Relaxed structures: amorphous Co62Zr17Fe14Ni7

A learned potential made each cell by melting and quenching, and DFT then relaxed it at 0 K.

A cell of the glass, with its volume free (62 Co, 14 Fe, 7 Ni and 17 Zr atoms), relaxed in r2SCAN:
100
Lattice="10.8966 0 0 0 10.8966 0 0 0 10.8966" pbc="T T T"
Co 2.898 7.566 0.027
Co 8.718 2.1 0.136
Co 6.355 1.457 0.321
Co 9.97 0.179 0.426
Co 1.85 3.284 0.419
Co 10.806 6.982 0.382
Co 5.323 9.725 0.523
Co 4.359 3.499 0.556
Co 0.806 9.211 0.734
Ni 1.53 0.671 0.933
Fe 9.245 8.837 0.858
Zr 4.076 0.962 1.333
Co 7.006 8.481 1.298
Co 4.787 7.513 1.461
Zr 8.532 6.213 1.7
Co 9.083 3.746 1.792
Ni 5.758 5.322 1.833
Co 3.015 9.36 1.784
Co 0.08 2.471 1.902
Co 6.904 3.148 1.886
Co 0.436 5.083 1.948
Co 1.699 7.266 1.934
Co 7.798 10.773 1.871
Zr 3.117 5.157 2.374
Ni 2.407 2.466 2.583
Co 10.486 7.796 2.783
Zr 10.555 10.582 2.895
Co 6.292 1.245 3.008
Co 4.887 3.335 3.004
Co 8.338 8.71 3.16
Co 2.298 10.893 3.344
Co 6.509 7.171 3.402
Zr 5.433 9.68 3.414
Co 3.673 7.64 3.497
Co 7.384 4.851 3.604
Zr 8.787 2.269 3.85
Co 10 4.645 3.913
Fe 0.966 6.399 4.035
Fe 1.575 8.755 3.958
Co 1.256 3.917 4.148
Co 0.809 1.683 4.269
Co 4.96 5.68 4.269
Co 8.278 10.603 4.4
Fe 8.969 6.69 4.538
Zr 3.852 1.47 4.647
Co 3.329 4.247 5.101
Fe 10.076 8.907 5.214
Co 6.533 0.779 5.278
Zr 6.081 3.497 5.324
Co 7.386 8.527 5.337
Co 5.068 7.826 5.438
Co 3.261 9.433 5.432
Co 2.897 6.642 5.513
Co 1.283 10.709 5.616
Co 9.961 0.598 5.795
Fe 6.931 6.19 5.784
Ni 8.607 4.492 5.888
Co 10.49 2.87 6.073
Fe 1.928 2.611 6.326
Co 1.242 8.153 6.345
Co 5.301 10.074 6.323
Zr 0.645 5.331 6.442
Fe 8.13 2.035 6.567
Co 3.405 0.69 6.949
Fe 5.615 1.582 7.253
Co 3.953 3.199 7.268
Zr 4.699 5.757 7.304
Zr 7.91 10.29 7.326
Zr 9.119 7.307 7.382
Co 10.658 9.86 7.405
Co 6.211 8.122 7.484
Co 3.595 8.274 7.549
Co 0.536 1.33 7.695
Co 6.66 3.885 7.769
Co 2.136 10.013 7.806
Zr 9.327 3.7 8.378
Co 7.052 6.096 8.492
Co 2.537 6.201 8.45
Fe 1.193 3.727 8.64
Co 9.495 0.777 8.91
Ni 7.331 1.742 8.936
Co 0.007 5.719 8.953
Zr 5.219 10.48 9.009
Zr 1.014 8.07 9.1
Zr 2.698 1.519 9.341
Co 3.376 4.15 9.348
Co 5.128 2.538 9.425
Co 4.805 7.888 9.546
Co 9.587 9.273 9.505
Fe 7.315 8.482 9.577
Co 0.696 10.66 9.66
Co 8.928 6.576 9.934
Fe 0.116 2.085 10.232
Ni 2.973 9.905 10.289
Zr 6.939 4.182 10.441
Co 7.722 10.656 10.387
Fe 4.401 5.769 10.623
Co 1.76 5.516 10.684
Fe 10.289 4.44 10.83
Ni 6.551 6.663 10.805

A cell of the glass, with its volume free (62 Co, 14 Fe, 7 Ni and 17 Zr atoms), relaxed in r2SCAN:
100
Lattice="10.8886 0 0 0 10.8886 0 0 0 10.8886" pbc="T T T"
Fe 10.879 9.948 0.415
Co 7.256 8.603 0.568
Fe 3.921 9.168 0.596
Fe 5.199 2.823 0.726
Zr 1.359 5.201 0.734
Fe 5.538 6.875 0.728
Fe 9.244 4.786 0.878
Fe 1.692 8.298 0.939
Co 2.717 2.898 1.093
Ni 6.571 4.736 1.125
Co 10.683 3.001 1.168
Co 10.43 7.227 1.198
Ni 4.932 0.575 1.646
Co 3.474 6.89 1.623
Zr 7.902 2.288 1.696
Co 7.154 10.656 1.709
Zr 2.224 0.205 1.911
Co 10.337 0.796 1.902
Co 9.157 9.176 1.911
Fe 4.063 4.67 2.189
Zr 8.043 6.823 2.459
Fe 1.201 2.693 2.893
Co 1.249 6.882 2.904
Zr 5.516 8.906 2.9
Co 10.614 4.954 3.002
Co 2.837 8.818 3.024
Co 0.379 9.296 2.978
Co 3.925 2.365 3.069
Co 8.172 4.398 3.1
Co 5.715 5.982 3.103
Ni 6.007 3.464 3.234
Co 6.237 0.982 3.536
Co 9.731 2.633 3.662
Co 2.213 4.575 3.719
Co 4.099 0.096 3.945
Zr 8.598 10.83 3.884
Co 3.368 6.696 3.963
Co 10.046 7.464 3.979
Co 0.362 0.862 4.151
Co 2.034 10.362 4.721
Co 2.612 2.161 4.941
Co 7.08 5.336 5.04
Co 1.672 8 4.995
Co 9.454 4.66 5.12
Co 0.713 5.891 5.06
Ni 5.46 7.214 5.055
Co 0.536 3.276 5.234
Zr 4.554 4.508 5.176
Co 3.895 8.917 5.212
Co 5.093 1.944 5.316
Zr 7.57 2.638 5.455
Fe 6.021 10.446 5.484
Zr 7.681 8.109 5.747
Zr 10.527 9.477 5.721
Co 9.956 1.51 6.123
Co 3.692 0.227 6.379
Co 2.196 4.587 6.395
Ni 9.679 6.736 6.357
Co 1.342 0.908 6.455
Co 3.36 6.754 6.473
Co 8.219 10.687 6.454
Fe 3.583 2.702 7.116
Co 10.836 4.741 7.114
Co 8.129 5.021 7.119
Co 5.719 6.282 7.217
Co 5.125 8.606 7.181
Co 6.054 3.821 7.303
Co 1.008 6.977 7.258
Zr 2.202 9.237 7.401
Co 1.085 2.79 7.781
Co 9.425 3.113 7.757
Zr 5.695 1.063 7.904
Co 9.93 8.46 7.994
Co 3.894 4.901 8.072
Co 7.724 6.982 8.26
Co 8.236 1.29 8.372
Fe 2.587 0.907 8.539
Zr 10.578 0.139 8.607
Zr 7.617 9.625 8.667
Ni 1.667 5.291 8.863
Ni 4.249 9.922 8.93
Co 4.895 3.067 9.336
Zr 9.994 6.017 9.275
Fe 5.771 5.558 9.437
Zr 3.369 7.227 9.511
Co 5.813 7.981 9.504
Co 2.577 3.181 9.578
Zr 7.62 3.711 9.619
Co 0.753 8.059 9.63
Co 10.856 3.609 9.669
Co 2.108 10.038 10.121
Co 9.304 8.438 10.343
Co 6.692 1.383 10.403
Co 9.414 1.971 10.381
Co 3.844 1.023 10.512
Fe 1.119 1.59 10.622
Co 7.732 6.465 10.582
Co 3.92 4.91 10.701
Fe 5.794 10.218 10.651
Co 8.647 10.766 10.841

A cell of the glass, with its volume free (62 Co, 14 Fe, 7 Ni and 17 Zr atoms), relaxed in r2SCAN:
100
Lattice="10.8928 0 0 0 10.8928 0 0 0 10.8928" pbc="T T T"
Co 8.796 8.65 0.005
Co 6.581 0.963 0.166
Co 3.414 5.895 0.491
Co 3.996 8.173 0.485
Zr 1.494 3.337 0.692
Ni 10.306 4.923 0.675
Co 6.465 3.506 0.819
Fe 4.641 10.486 0.801
Co 9.156 0.239 1.059
Co 0.204 9.253 1.098
Co 6.73 8.079 1.176
Co 4.083 3.719 1.259
Co 0.672 0.601 1.746
Co 2.884 1.299 1.733
Zr 9.147 6.856 1.83
Co 5.208 1.715 1.901
Co 2.525 9.693 1.877
Co 10.194 2.715 1.965
Zr 5.799 5.945 1.959
Fe 8.36 4.198 2.147
Zr 1.574 7.237 2.055
Co 7.64 1.967 2.308
Co 9.263 9.297 2.486
Zr 6.911 10.419 2.511
Fe 4.742 8.514 2.664
Ni 0.292 5.138 3.019
Co 5.732 3.574 3.207
Co 4.239 10.838 3.222
Fe 1.153 2.683 3.422
Zr 3.14 4.946 3.397
Co 7.234 7.855 3.554
Co 0.499 9.352 3.615
Co 3.463 2.345 3.728
Co 1.91 0.372 3.783
Zr 9.83 0.821 3.809
Ni 8.256 5.639 3.991
Ni 9.983 7.494 4.037
Co 2.85 9.072 4.232
Co 7.732 3.121 4.329
Fe 5.621 1.525 4.467
Co 10.071 3.646 4.462
Co 4.159 7.174 4.524
Co 8.698 9.502 4.724
Co 1.504 7.015 4.798
Zr 5.875 5.362 5.162
Zr 5.572 9.398 5.243
Co 7.592 0.691 5.263
Co 1.399 4.491 5.272
Co 10.326 5.792 5.443
Co 3.605 0.501 5.467
Co 4.014 3.204 5.837
Co 10.67 8.696 5.978
Co 1.579 10.077 5.952
Zr 1.29 1.883 6.131
Fe 9.151 2.292 6.132
Co 8.402 4.627 6.128
Fe 3.246 5.778 6.168
Zr 8.067 7.394 6.211
Fe 6.517 3.035 6.401
Co 9.842 0.046 6.54
Co 3.225 8.279 6.619
Co 5.559 0.805 6.878
Co 7.775 9.916 6.899
Co 10.683 4.005 6.977
Fe 5.175 7.091 7.278
Zr 0.907 6.555 7.529
Fe 2.214 4.155 7.637
Co 3.358 10.528 7.565
Co 7.701 1.386 7.671
Co 4.622 4.594 7.73
Co 3.563 1.989 7.937
Co 6.785 5.416 7.874
Co 9.3 5.919 7.985
Fe 5.881 9.27 7.964
Co 0.66 0.078 8.118
Co 9.841 8.552 8.097
Co 8.419 3.631 8.165
Ni 10.07 1.902 8.289
Co 1.608 8.891 8.252
Co 3.387 6.427 8.829
Co 7.691 7.862 8.877
Co 1.405 2.43 9.001
Zr 5.994 2.773 9.113
Co 3.942 8.744 9.11
Co 5.024 0.224 9.192
Fe 10.605 4.293 9.252
Zr 8.409 10.613 9.346
Co 3.29 3.967 9.685
Fe 5.648 7.179 9.844
Co 10.837 9.564 9.851
Fe 10.419 7.027 10.05
Co 1.459 5.583 10.081
Zr 2.329 10.794 10.236
Co 5.298 4.955 10.263
Zr 7.898 5.53 10.266
Ni 6.277 9.458 10.337
Co 1.839 7.943 10.365
Co 0.007 1.13 10.463
Ni 3.963 1.874 10.583
Zr 8.772 2.59 10.668

A cell of the glass, with its volume free (62 Co, 14 Fe, 7 Ni and 17 Zr atoms), relaxed in r2SCAN:
100
Lattice="10.8928 0 0 0 10.8928 0 0 0 10.8928" pbc="T T T"
Zr 8.635 2.697 0.223
Fe 8.991 6.913 0.205
Ni 3.923 1.18 0.442
Co 6.293 1.518 0.411
Zr 3.106 9.573 0.498
Co 0.325 2.857 0.74
Co 1.51 0.909 0.754
Co 2.404 6.988 0.764
Fe 6.801 8.037 0.931
Fe 4.835 5.658 1.061
Co 7.82 10.658 1.095
Zr 2.83 3.601 1.552
Co 6.656 3.9 1.632
Fe 9.161 4.99 1.605
Co 9.281 8.754 1.673
Co 0.806 9.219 1.723
Fe 0.118 7.036 1.881
Zr 10.128 0.478 2.021
Fe 4.738 7.785 2.021
Fe 5.143 2.326 2.281
Ni 0.627 4.724 2.287
Co 6.992 6.15 2.445
Ni 7.523 1.74 2.539
Co 3.194 0.876 2.641
Zr 5.559 10.426 2.599
Co 9.778 2.955 2.672
Co 2.885 5.983 2.712
Fe 1.081 2.265 3.283
Co 7.496 8.304 3.27
Co 1.457 10.701 3.321
Co 7.794 4.132 3.642
Zr 2.532 8.416 3.554
Co 8.292 10.467 3.587
Fe 9.15 6.348 3.663
Zr 5.005 4.757 3.795
Co 0.759 6.336 4.102
Co 3.709 2.431 4.18
Co 2.09 4.199 4.19
Zr 10.28 8.863 4.341
Co 5.889 1.632 4.501
Fe 10.541 4.24 4.456
Co 10.731 0.735 4.711
Zr 5.332 7.957 4.715
Ni 3.859 10.558 4.815
Zr 8.56 1.973 4.903
Co 7.247 6.031 5.121
Co 3.122 6.204 5.138
Co 6.591 10.378 5.092
Co 2.039 1.42 5.43
Ni 1.507 9.895 5.601
Co 8.815 4.449 5.942
Co 1.374 7.575 6.028
Co 8.827 10.513 5.974
Co 9.941 6.511 6.105
Fe 3.235 3.874 6.198
Co 1.141 5.245 6.206
Co 5.275 5.847 6.341
Co 4.403 1.645 6.368
Co 0.414 2.994 6.434
Zr 6.232 3.481 6.537
Co 3.438 8.456 6.465
Zr 7.767 8.214 6.602
Co 5.214 9.998 6.843
Ni 10.468 8.743 7.068
Co 7.013 0.686 7.189
Co 3.034 10.811 7.16
Zr 0.223 0.381 7.428
Co 3.223 6.055 7.52
Co 2.408 2.107 7.747
Fe 7.687 5.581 7.718
Zr 8.865 2.541 7.946
Co 10.308 4.826 7.852
Co 5.171 7.612 7.943
Co 0.788 6.812 8.087
Co 1.753 9.134 8.079
Co 1.791 4.371 8.303
Co 8.868 10.079 8.255
Co 4.198 3.669 8.35
Co 9.411 7.138 8.667
Co 6.468 9.498 8.727
Zr 4.934 1.144 8.935
Co 5.473 5.497 8.948
Co 3.997 9.444 8.901
Ni 6.764 3.316 9.2
Fe 0.348 2.662 9.252
Co 2.693 7.405 9.342
Co 2.093 0.39 9.446
Co 7.127 7.301 9.371
Fe 7.643 0.567 9.626
Co 8.888 4.884 9.66
Co 2.593 2.765 10.001
Co 3.363 5.252 10.044
Co 10.185 0.67 10.11
Zr 0.105 8.853 10.093
Co 8.333 9.167 10.292
Zr 0.534 5.377 10.448
Co 4.851 7.53 10.386
Co 4.935 3.5 10.748
Co 6.936 5.401 10.804
Co 5.713 10.012 10.836
